Relaxed surfaces of CsBa4Ta3Hf2O16 (P4/mmm)

Miller indices refer to the conventional cell with roughly a = 4.0 Å, c = 23.8 Å. A slab's termination, or an adsorbate's site, needn't be the most stable one. Unless it was free, the lattice is the bulk crystal's, which may come from another functional.

A (100) slab (12 Ba, 3 Cs, 6 Hf, 48 O and 9 Ta atoms), relaxed in r2SCAN with the first 26 atoms held:
78
Lattice="4.0469 0 0 0 24.2454 0 0 0 26.4972" pbc="T T F"
O 0 0 12.237
Ba 2.023 2.238 12.237
O 0 4.122 12.237
Ba 2.023 6.612 12.237
O 0 8.457 12.237
Cs 2.023 12.123 12.237
O 0 15.788 12.237
Ba 2.023 17.634 12.237
O 0 20.124 12.237
Ba 2.023 22.007 12.237
Ta 0 0 14.26
O 2.023 0 14.26
O 0 1.956 14.26
O 2.023 4.122 14.26
Hf 0 4.394 14.26
O 0 6.363 14.26
O 2.023 8.457 14.26
Ta 0 8.803 14.26
O 0 10.563 14.26
O 0 13.683 14.26
Ta 0 15.442 14.26
O 2.023 15.788 14.26
O 0 17.882 14.26
Hf 0 19.851 14.26
O 2.023 20.124 14.26
O 0 22.29 14.26
O 0 4.053 8.104
O 0 20.193 8.104
O 0 0 8.178
Ba 2.023 2.3 8.173
Ba 2.023 21.945 8.173
Ba 2.023 6.676 8.284
O 0 8.279 8.347
O 0 15.966 8.347
Ba 2.023 17.57 8.284
Cs 2.023 12.123 8.583
Ta 0 0 10.057
Hf 0 4.326 10.114
O 0 10.579 10.103
O 0 13.666 10.103
Hf 0 19.919 10.114
O 2.023 0 10.183
O 0 1.973 10.183
O 2.023 4.06 10.167
O 0 6.297 10.222
Ta 0 8.794 10.189
Ta 0 15.451 10.189
O 0 17.948 10.222
O 2.023 20.185 10.167
O 0 22.272 10.183
O 2.023 8.436 10.265
O 2.023 15.81 10.265
Ba 2.023 6.471 16.226
Ba 2.023 17.775 16.226
O 0 0 16.323
O 0 8.395 16.293
O 0 15.85 16.293
Ba 2.023 2.231 16.378
O 0 4.169 16.404
O 0 20.076 16.404
Ba 2.023 22.014 16.378
Ta 0 0 18.197
O 2.023 8.126 18.233
Ta 0 8.339 18.198
Ta 0 15.906 18.198
O 2.023 16.12 18.233
O 2.023 0 18.294
O 0 1.924 18.371
Hf 0 4.287 18.373
O 0 6.255 18.426
Cs 2.023 12.123 18.377
O 0 17.991 18.426
Hf 0 19.958 18.373
O 0 22.322 18.371
O 2.023 4.042 18.536
O 2.023 20.203 18.536
O 0 9.92 19
O 0 14.326 19

A (101) slab (12 Ba, 3 Cs, 6 Hf, 48 O and 9 Ta atoms), relaxed in r2SCAN with the first 31 atoms held:
78
Lattice="4.0469 0 0 0 24.5809 0 0 0 29.4904" pbc="T T F"
Ta 0 14.565 12.471
O 2.023 14.907 12.528
O 0 3.066 12.603
O 0 16.972 12.873
Ba 2.023 5.522 13.013
Hf 0 18.914 13.197
O 2.023 19.183 13.242
O 0 7.342 13.317
O 0 21.319 13.599
Cs 2.023 10.958 13.921
Ta 0 23.248 13.921
O 2.023 23.248 13.921
O 0 0.596 14.243
O 0 14.574 14.524
O 2.023 2.733 14.599
Hf 0 3.002 14.644
Ba 2.023 16.394 14.828
O 0 4.944 14.968
O 0 18.85 15.238
O 2.023 7.009 15.313
Ta 0 7.351 15.37
Ba 2.023 20.708 15.548
O 0 9.086 15.66
O 0 22.915 15.916
O 0 12.164 16.173
Ba 2.023 0.542 16.285
Ta 0 13.899 16.463
O 2.023 14.24 16.52
O 0 2.4 16.595
O 0 16.306 16.865
Ba 2.023 4.856 17.005
O 0 13.827 8.133
O 2.023 15.773 8.572
Ta 0 15.497 8.703
O 0 17.715 8.894
O 2.023 19.933 9.012
Hf 0 19.664 9.157
O 0 22.071 9.56
Cs 2.023 11.796 9.81
O 2.023 23.969 9.917
Ta 0 23.939 10.039
O 0 1.304 10.23
O 2.023 3.424 10.481
O 0 15.336 10.575
Hf 0 3.562 10.691
O 0 9.303 10.818
O 0 5.571 10.945
Ba 2.023 17.247 10.857
O 0 19.504 11.115
O 2.023 7.451 11.319
Ta 0 7.619 11.409
Ba 2.023 21.421 11.467
O 0 23.605 11.878
O 0 12.841 12.058
Ba 2.023 1.197 12.283
O 0 6.675 17.186
Hf 0 18.248 17.306
O 2.023 18.518 17.251
O 0 20.601 17.605
Cs 2.023 10.309 17.913
O 2.023 22.539 17.935
Ta 0 22.539 18.082
O 0 24.493 18.264
O 0 14.044 18.373
O 2.023 1.997 18.605
Hf 0 2.274 18.738
Ba 2.023 15.573 18.757
O 0 4.233 18.947
O 2.023 6.49 19.108
Ta 0 6.885 19.281
O 0 18.208 19.313
O 0 8.642 19.452
Ba 2.023 19.962 19.531
O 0 22.201 19.922
Ba 2.023 24.544 20.323
O 0 1.616 20.643
Ba 2.023 4.533 20.882
O 0 6.102 21.001
